Relaxed structures: amorphous In50Sn28Al16Zn6 oxide

A learned potential made each cell by melting and quenching, and DFT then relaxed it at 0 K.

A cell of the glass, with its volume free (Al6In20O63Sn11Zn2), relaxed in r2SCAN+rVV10:
102
Lattice="10.8494 0 0 0 10.8494 0 0 0 10.8494" pbc="T T T"
O 6.098 1.27 0.015
Sn 9.638 10.227 0.009
O 4.312 9.099 0.124
O 2.533 5.845 0.211
O 0.595 2.805 0.484
O 7.802 9.456 0.46
In 2.486 10.15 0.54
In 0.889 7.101 0.617
Sn 7.671 4.987 0.749
In 5.863 10.267 0.942
In 9.557 2.349 1.017
In 5.353 2.953 1.02
O 3.348 2.537 1.08
Sn 1.958 4.127 1.099
O 10.101 8.433 1.124
Al 5.201 6.725 1.255
Al 8.202 7.916 1.362
O 5.821 5.06 1.545
O 7.608 3.087 1.621
O 0.417 5.378 1.773
O 1.687 8.651 2.04
O 9.537 0.49 2.051
O 6.449 7.713 2.059
O 3.925 10.811 2.203
O 8.595 5.972 2.254
O 3.915 6.6 2.444
O 6.571 0.217 2.886
O 1.425 0.862 2.961
Sn 3.169 1.785 2.998
O 10.016 3.134 3.021
O 2.411 3.772 3.076
O 8.61 8.475 3.081
O 5.059 2.909 3.173
Sn 10.786 8.828 3.161
In 7.096 2.279 3.444
Sn 10.128 5.12 3.456
In 3.176 8.141 3.527
Sn 10.559 1.304 3.791
In 4.062 4.927 3.755
In 7.385 6.911 4.002
O 10.659 7.047 4.022
Zn 5.014 10.688 4.043
In 8.035 10.156 4.13
O 10.184 10.212 4.435
O 8.646 1.417 4.595
O 1.514 8.737 4.724
O 8.539 5.303 4.792
O 3.756 1.122 4.856
O 5.765 5.837 4.904
O 0.607 4.895 4.952
O 2.923 6.541 5.039
O 4.435 9.067 4.968
O 6.719 2.875 5.422
O 6.592 0.1 5.617
O 3.417 4.022 5.625
O 0.375 1.85 5.681
Sn 0.965 6.767 5.744
O 7.731 8.529 5.664
In 4.781 2.492 6.104
In 2.682 9.475 6.245
In 1.484 3.502 6.264
In 7.318 4.735 6.376
Sn 7.87 1.505 6.506
In 4.304 5.984 6.554
In 5.858 9.355 6.78
O 9.386 0.175 7.048
O 10.423 7.702 6.993
Al 0.173 0.951 7.221
O 5.489 4.318 7.309
Sn 8.972 9.002 7.29
O 1.977 7.777 7.381
O 1.613 10.816 7.389
O 0.635 4.976 7.465
O 8.47 3.157 7.629
O 3.519 2.207 7.693
O 5.191 7.555 7.669
O 4.116 10.118 7.675
O 6.483 1.361 7.944
O 8.085 6.025 7.858
Al 3.115 0.587 8.237
O 3.392 5.715 8.417
O 7.312 9.122 8.353
O 0.479 2.121 8.451
In 9.687 4.875 8.579
Al 0.581 7.998 8.619
In 4.244 3.847 8.955
Zn 1.673 5.243 9.147
In 6.852 7.185 9.078
O 10.082 9.176 9.052
In 3.708 7.687 9.356
Sn 7.351 2.229 9.499
O 0.091 6.458 9.526
O 2.358 3.521 9.818
O 2.811 0.805 9.908
O 1.807 8.438 9.941
Al 1.333 1.867 9.998
O 6.101 3.785 10.014
O 8.915 1.172 10.155
O 8.803 3.908 10.295
O 5.278 6.709 10.349
O 0.6 0.2 10.809
O 8.043 6.77 10.756

A cell of the glass, with its volume free (Al7In19O63Sn11Zn2), relaxed in r2SCAN+rVV10:
102
Lattice="10.9354 0 0 0 10.9354 0 0 0 10.9354" pbc="T T T"
O 7.721 2.388 0.037
Sn 10.92 6.845 0.052
O 6.546 5.14 0.225
O 1.867 7.724 0.166
O 6.697 0.096 0.412
O 4.809 8.932 0.357
In 4.613 4.699 0.692
O 9.452 5.387 0.667
O 1.376 5.059 0.837
In 0.494 1.112 1.232
O 9.397 0.332 1.409
O 2.393 2.05 1.572
Sn 7.636 1.222 1.752
O 7.877 8.785 1.767
Sn 9.878 9.312 1.841
O 4.439 0.438 1.858
O 4.324 6.4 1.881
O 10.675 7.378 2.028
Al 4.423 9.634 1.957
In 2.332 7.062 2.054
O 5.024 3.196 2.167
O 0.732 10.217 2.19
O 10.682 2.665 2.268
In 1.181 4.04 2.75
In 9.198 5.925 2.714
O 2.996 8.935 2.695
O 7.911 2.778 2.942
O 5.654 8.905 2.92
O 7.156 5.735 3.008
Sn 3.75 1.905 3.158
Sn 5.599 6.962 3.412
O 7.092 0.152 3.516
O 1.606 5.944 3.548
Al 7.377 9.273 3.531
Al 1.818 9.926 3.551
In 6.301 3.909 3.734
O 9.206 9.336 3.822
O 10.296 4.553 3.971
O 2.726 0.415 4.087
In 9.737 2.519 4.089
O 2.669 3.321 4.098
O 4.87 5.444 4.416
O 5.325 2.172 4.75
O 9.399 6.756 4.663
O 6.859 7.942 4.769
O 1.022 9.186 4.914
O 10.889 0.998 4.995
In 2.902 5.359 5.051
Sn 6.783 0.884 5.488
Al 10.693 5.613 5.462
Sn 9.989 8.552 5.544
O 8.516 2.088 5.691
O 6.833 4.328 5.784
O 3.149 7.378 5.754
In 1.775 0.855 5.917
O 1.157 4.629 6.03
In 7.686 6.243 5.994
O 8.017 10.364 6.099
O 0.386 7.165 6.27
O 5.377 10.62 6.399
Al 1.803 8.393 6.496
O 9.444 5.006 6.646
In 9.719 0.596 6.748
In 5.208 3.224 6.77
O 2.49 10.119 6.874
O 3.8 4.665 7.041
O 8.524 7.924 6.995
O 3.388 1.846 7.059
Zn 8.187 3.535 7.135
In 6.602 9.008 7.113
O 10.534 9.645 7.23
O 6.049 6.908 7.301
O 6.707 1.954 7.381
In 2.063 3.48 7.485
O 0.557 1.942 7.569
In 3.942 6.752 7.562
Sn 4.014 10.882 7.959
Zn 10.608 5.219 8.183
O 2.245 7.854 8.24
O 4.767 9.031 8.47
O 7.228 4.474 8.674
O 9.266 1.021 8.781
In 9.381 8.678 8.819
O 1.345 4.581 9.028
O 7.451 9.865 9.025
Al 10.556 2.176 9.067
O 10.327 6.801 9.145
O 9.678 3.687 9.174
O 5.044 1.122 9.292
In 7.182 1.055 9.321
In 6.3 6.232 9.314
O 4.258 6.529 9.714
O 2.88 10.549 9.824
Sn 3.29 8.487 9.862
O 7.677 7.532 10.075
O 0.774 2.238 10.406
O 3.463 3.415 10.457
Al 1.723 3.808 10.545
Sn 8.22 4.238 10.462
O 10.144 8.842 10.81
In 3.745 1.281 10.924
Sn 6.843 9.099 10.909

A cell of the glass, with its volume free (Al6In20O64Sn11Zn3), relaxed in r2SCAN+rVV10:
104
Lattice="11.0599 0 0 0 11.0599 0 0 0 11.0599" pbc="T T T"
O 2.781 7.773 0.07
O 5.676 6.973 0.235
Zn 0.079 1.586 0.321
In 2.449 9.815 0.257
O 10.57 3.681 0.458
O 4.24 1.506 0.562
In 6.103 2.502 0.581
O 10.065 8.958 0.609
O 1.155 0.085 1.144
O 4.396 9.841 1.14
In 1.213 6.821 1.299
O 8.076 3.131 1.429
O 5.278 4.201 1.403
O 2.736 5.43 1.429
Sn 8.732 7.522 1.542
O 9.775 0.717 1.732
In 2.797 3.405 1.824
O 10.382 6.329 1.767
Sn 5.233 8.132 1.774
O 7.959 5.734 2.139
O 6.43 1.123 2.198
O 7.081 8.741 2.208
Sn 10.742 10.085 2.174
O 1.263 8.732 2.275
In 4.519 0.414 2.399
In 9.809 4.391 2.401
Al 6.403 5.029 2.556
Sn 8.295 1.568 2.73
O 5.337 6.386 2.826
O 1.018 3.283 2.991
O 9.549 8.665 3.126
O 3.53 2.051 3.201
O 3.792 8.128 3.192
O 9.197 2.911 3.884
Al 3.892 6.386 3.85
Sn 2.192 9.053 4.007
In 1.515 1.589 4.121
O 3.418 4.629 4.073
O 3.484 10.605 4.14
O 0.619 10.687 4.067
O 8.271 0.158 4.179
O 6.356 4.29 4.174
In 7.748 9.2 4.249
O 10.609 5.346 4.26
O 2.114 6.87 4.409
In 4.713 3.126 4.845
In 1.41 4.66 4.75
O 7.605 7.196 4.767
In 9.635 6.891 5.085
O 5.514 1.194 5.285
O 4.603 6.733 5.527
Al 4.015 0.36 5.631
O 0.514 2.9 5.685
O 2.922 1.738 5.765
In 6.559 5.683 5.837
O 9.564 8.9 5.778
In 9.539 3.267 5.948
Zn 10.63 10.534 5.9
In 7.518 0.888 5.996
O 1.881 8.863 6.013
O 6.795 9.86 6.247
O 8.871 5.233 6.337
Sn 2.858 7.115 6.38
O 7.605 2.874 6.643
O 9.594 0.953 6.743
O 2.079 5.338 6.743
O 5.17 4.081 6.769
O 4.023 10.257 6.984
Zn 1.393 1.94 7.114
O 0.96 0.077 7.174
In 8.196 8.685 7.398
O 7.258 6.799 7.551
Sn 2.193 9.852 7.948
In 3.589 4.564 8.051
Al 8.974 5.57 8.094
O 9.759 7.179 8.122
Sn 5.748 10.518 8.098
O 7.465 0.488 8.152
O 2.928 7.905 8.212
In 6.311 3.003 8.29
Al 9.245 0.51 8.505
O 4.917 1.272 8.481
O 2.216 2.914 8.488
O 10.155 4.283 8.636
O 9.427 9.814 8.726
O 4.891 6.044 8.979
O 6.423 8.92 8.996
O 7.686 4.974 9.269
O 1.044 8.951 9.422
Sn 6.615 6.878 9.484
O 2.436 5.503 9.589
Al 1.964 7.266 9.619
O 2.865 10.923 9.569
O 10.017 1.513 9.718
Sn 3.39 1.841 9.826
O 4.581 3.542 9.764
Sn 10.165 8.244 9.784
In 0.793 4.243 9.867
O 7.21 2.293 9.981
In 8.921 3.365 10.272
O 0.377 6.677 10.311
O 8.346 7.42 10.559
In 4.226 5.448 10.946
O 1.911 2.7 11.048

A cell of the glass, with its volume free (Al6In20O63Sn11Zn2), relaxed in r2SCAN+rVV10:
102
Lattice="10.8997 0 0 0 10.8997 0 0 0 10.8997" pbc="T T T"
O 8.391 1.716 0.031
Sn 9.438 6.074 0.136
O 2.974 6.628 0.119
O 4.991 8.558 0.297
O 1.34 9 0.419
Zn 0.892 2.238 0.52
O 4.367 2.589 0.613
O 5.857 0.302 1.141
Sn 6.711 9.216 1.147
Sn 3.862 0.682 1.25
O 0.214 6.561 1.241
O 8.577 7.672 1.28
O 5.146 5.678 1.55
O 10.317 10.822 1.558
O 1.993 1.182 1.761
O 6.859 3.005 1.772
In 9.042 3.142 1.831
In 4.039 7.497 1.848
O 8.783 5.287 2.047
O 0.197 3.198 2.247
In 1.269 9.996 2.228
In 1.355 5.064 2.278
O 3.428 9.846 2.304
In 4.8 3.799 2.496
In 6.877 6.086 2.636
O 7.742 10.126 2.587
O 5.991 8.074 2.707
O 2.428 6.894 2.883
Sn 9.853 7.088 2.893
O 2.782 3.861 3.031
In 6.621 1.029 3.117
O 4.653 1.791 3.276
O 8.637 1.871 3.521
O 0.053 8.647 3.499
In 9.572 10.734 3.477
In 1.624 2.207 3.7
O 6.013 4.784 3.986
O 0.22 5.933 4.02
O 0.6 0.351 4.061
O 8.276 7.165 4.137
Zn 3.857 10.237 4.195
O 5.66 10.558 4.498
Sn 1.598 7.405 4.625
In 6.867 8.904 4.567
O 2.513 9.152 4.921
Al 8.147 2.713 5.03
O 2.957 1.106 5.114
O 8.467 10.163 5.116
Al 4.684 1.836 5.22
O 6.489 2.229 5.184
O 8.683 4.366 5.185
O 0.864 2.975 5.563
In 4.862 5.399 5.602
O 2.999 6.296 5.646
O 6.107 7.177 5.553
O 4.102 3.474 5.754
In 1.416 10.598 5.931
Sn 7.89 6.214 5.953
O 8.816 1.818 6.41
In 10.432 4.277 6.422
O 0.875 7.774 6.494
Al 8.994 0.055 6.576
O 4.984 1.055 6.851
In 2.446 3.029 6.881
O 9.646 6.157 6.876
O 10.528 10.242 6.921
O 6.588 4.972 6.978
O 8.018 8.151 7.128
In 6.83 1.803 7.487
In 2.233 6.602 7.547
In 10.081 8.151 7.632
O 2.235 0.071 7.809
O 1.436 4.725 7.781
O 7.777 10.775 7.85
O 10.315 3.482 8.376
Sn 6.859 9.073 8.475
O 4.872 9.446 8.468
Sn 4.052 0.587 8.561
O 3.349 2.563 8.65
O 3.938 5.845 8.585
O 7.676 3.163 8.94
Sn 6.78 5.241 8.912
O 6.121 7.216 9.058
O 2.258 8.128 9.055
O 5.836 1.17 9.338
Al 0.489 4.526 9.341
O 8.412 6.163 9.421
O 10.348 9.169 9.438
In 1.311 10.198 9.51
Al 9.355 2.674 9.617
Sn 4.211 7.678 9.568
O 0.244 6.304 9.671
O 10.739 1.312 9.968
In 3.588 4.179 10.016
O 5.685 4.239 10.169
O 3.171 0.113 10.327
O 7.61 9.549 10.306
O 1.611 3.972 10.638
In 9.391 10.646 10.646
Al 1.368 7.37 10.67
Sn 6.391 2.347 10.805
O 9.805 4.039 10.776

A cell of the glass, with its volume free (Al6In18O61Sn11Zn3), relaxed in r2SCAN+rVV10:
99
Lattice="10.773 0 0 0 10.773 0 0 0 10.773" pbc="T T T"
O 3.152 1.54 0.026
O 3.921 7.225 0.012
In 10.424 5.441 0.398
O 6.113 2.207 0.513
Sn 4.978 5.635 0.525
Sn 1.631 0.097 0.636
Al 9.782 8.856 0.597
O 8.877 1.617 0.85
O 8.053 9.333 0.791
Sn 2.181 3.253 0.875
O 5.48 10.116 0.862
O 6.321 7.289 1.056
Sn 7.695 3.296 1.276
O 9.807 7.295 1.415
In 3.992 8.685 1.508
O 0.011 9.957 1.605
In 4.573 1.179 1.691
O 6.275 4.655 1.714
O 1.304 4.877 1.675
O 0.956 1.796 1.772
O 2.063 7.801 1.806
O 9.054 4.791 2.092
O 2.88 10.505 2.171
O 3.946 5.784 2.346
In 7.957 6.664 2.309
O 3.445 2.83 2.445
Al 2.23 6.141 2.43
In 9.823 1.06 2.637
In 6.827 9.658 2.699
O 5.847 0.669 3.203
O 8.003 2.634 3.191
In 1.088 8.522 3.402
O 4.988 8.782 3.377
In 5.163 4.883 3.742
O 8.283 0.208 3.794
In 2.258 1.786 3.808
O 8.029 8.24 3.801
O 7.033 5.778 4.023
O 1.536 6.404 4.007
Al 6.902 1.606 4.242
In 8.705 4.36 4.166
O 0.398 1.057 4.324
O 5.737 3.084 4.468
O 3.7 0.759 4.967
O 2.576 8.924 4.971
O 0.001 9.009 5.008
Zn 8.955 9.568 4.985
O 2.858 3.279 5.231
Sn 4.419 9.64 5.152
O 9.466 2.926 5.492
O 4.327 5.787 5.493
In 2.251 5.377 5.63
O 9.102 5.586 5.727
In 7.515 7.111 5.663
O 6.338 1.202 5.938
Sn 4.544 2.34 5.949
O 6.057 8.863 6.02
Sn 10.488 1.362 6.192
Al 1.325 9.148 6.189
O 8.992 0.093 6.527
O 0.674 4.54 6.554
Al 9.675 4.212 6.844
O 1.093 10.769 6.926
O 8.877 8.2 7.043
O 6.781 6.108 7.325
O 3.778 10.06 7.284
O 5.115 3.588 7.41
Sn 4.851 5.634 7.466
O 1.317 7.975 7.469
Zn 7.15 1.88 7.562
O 8.069 3.53 7.659
O 10.598 2.526 7.812
O 2.869 5.38 7.906
Zn 5.365 9.087 7.883
O 2.985 2.132 8.036
O 4.446 7.444 8.174
Sn 8.688 9.796 8.208
In 1.588 3.77 8.255
O 9.726 5.268 8.337
In 10.332 7.205 8.316
Sn 2.431 0.25 8.466
O 5.716 1.157 8.767
Sn 7.762 5.125 8.856
O 8.41 0.822 9.04
O 6.886 9.241 9.137
In 2.601 7.427 9.15
In 4.698 2.804 9.422
O 5.828 4.94 9.545
O 9.929 9.015 9.587
O 0.754 0.737 9.722
In 9.91 2.167 9.795
O 0.81 6.65 9.919
O 8.185 6.819 9.887
O 2.573 9.623 9.973
O 0.743 3.602 10.202
In 6.824 0.396 10.384
O 8.663 3.99 10.394
Al 7.183 8.102 10.505
O 3.627 4.21 10.599

A cell of the glass, with its volume free (Al6In20O63Sn11Zn2), relaxed in r2SCAN+rVV10:
102
Lattice="11.0067 0 0 0 11.0067 0 0 0 11.0067" pbc="T T T"
In 9.19 7.576 0.076
Al 5.515 2.777 0.443
O 5.789 7.251 0.407
Sn 3.066 1.027 0.457
O 9.275 3.044 0.633
O 2.554 8.021 0.723
Sn 2.374 4.219 0.848
Sn 4.449 8.762 0.764
In 10.975 1.81 0.85
O 8.027 5.939 0.877
O 10.969 6.612 0.995
O 9.532 0.279 1.212
O 3.759 2.901 1.264
O 8.123 8.559 1.47
In 9.694 4.856 1.632
O 3.666 10.486 1.605
O 1.59 1.093 1.832
In 7.936 1.458 1.893
O 0.667 3.864 1.906
Al 6.899 7.189 1.985
O 6.118 2.435 2.05
O 2.674 5.764 2.142
O 0.465 9.24 2.303
Sn 1.427 7.512 2.366
O 5.432 8.365 2.536
In 9.411 9.706 2.672
O 6.049 5.682 2.816
Zn 1.889 10.48 2.802
O 8.477 2.961 3.317
O 7.743 10.884 3.288
In 4.274 6.492 3.483
In 6.408 3.75 3.571
O 9.518 5.399 3.59
O 2.967 8.163 3.688
In 1.513 4.612 3.788
O 7.566 7.665 3.775
O 0.833 6.538 3.983
In 6.417 9.548 4.078
O 3.542 4.615 4.306
O 9.844 9.019 4.614
O 0.422 3.153 4.728
O 4.567 10.422 4.693
Sn 9.456 3.802 4.861
O 1.743 10.365 4.861
In 10.01 6.978 4.964
Al 3.203 9.338 5
Al 7.097 6.58 5.063
O 5.729 2.624 5.23
O 7.374 4.842 5.167
O 5.413 7.129 5.277
O 10.42 0.595 5.552
In 1.243 1.532 5.798
O 3.247 1.859 5.835
Sn 5.055 0.884 6.074
Sn 0.008 9.763 6.09
O 6.8 10.661 6.088
In 3.671 3.894 6.208
O 10.157 5.193 6.171
O 8.663 2.723 6.341
O 8.159 7.107 6.406
O 0.409 7.877 6.442
In 8.565 0.657 6.509
O 2.767 6.012 6.632
O 3.441 8.653 6.625
In 6.84 3.63 6.863
Sn 4.52 6.87 7.04
O 5.214 4.933 7.217
Al 1.554 7.016 7.375
O 9.387 9.83 7.46
O 1.287 10.605 7.58
O 5.728 2.096 7.807
O 0.824 2.29 7.758
O 4.549 10.896 7.752
In 7.617 8.501 7.862
In 9.401 5.587 8.024
O 2.983 3.701 8.164
O 0.528 5.996 8.415
O 5.805 7.411 8.405
Sn 3.121 9.773 8.501
O 8.261 1.136 8.563
O 7.688 4.329 8.736
O 2.315 7.948 8.726
Al 0.991 0.908 8.821
Sn 1.182 3.996 8.907
Zn 4.624 3.285 8.971
O 8.39 6.962 9.226
In 6.083 0.401 9.262
O 10.202 4.006 9.297
O 7.398 9.764 9.525
In 9.377 10.417 9.642
Sn 8.648 2.746 9.687
O 2.232 0.134 9.822
O 10.577 1.064 9.846
In 6.543 5.941 9.976
O 4.533 9.657 10
O 10.586 8.746 10.104
O 2.069 5.318 10.284
In 1.155 7.273 10.294
O 4.647 1.57 10.358
O 5.405 4.255 10.468
O 1.609 2.683 10.556
O 7.085 1.897 10.749
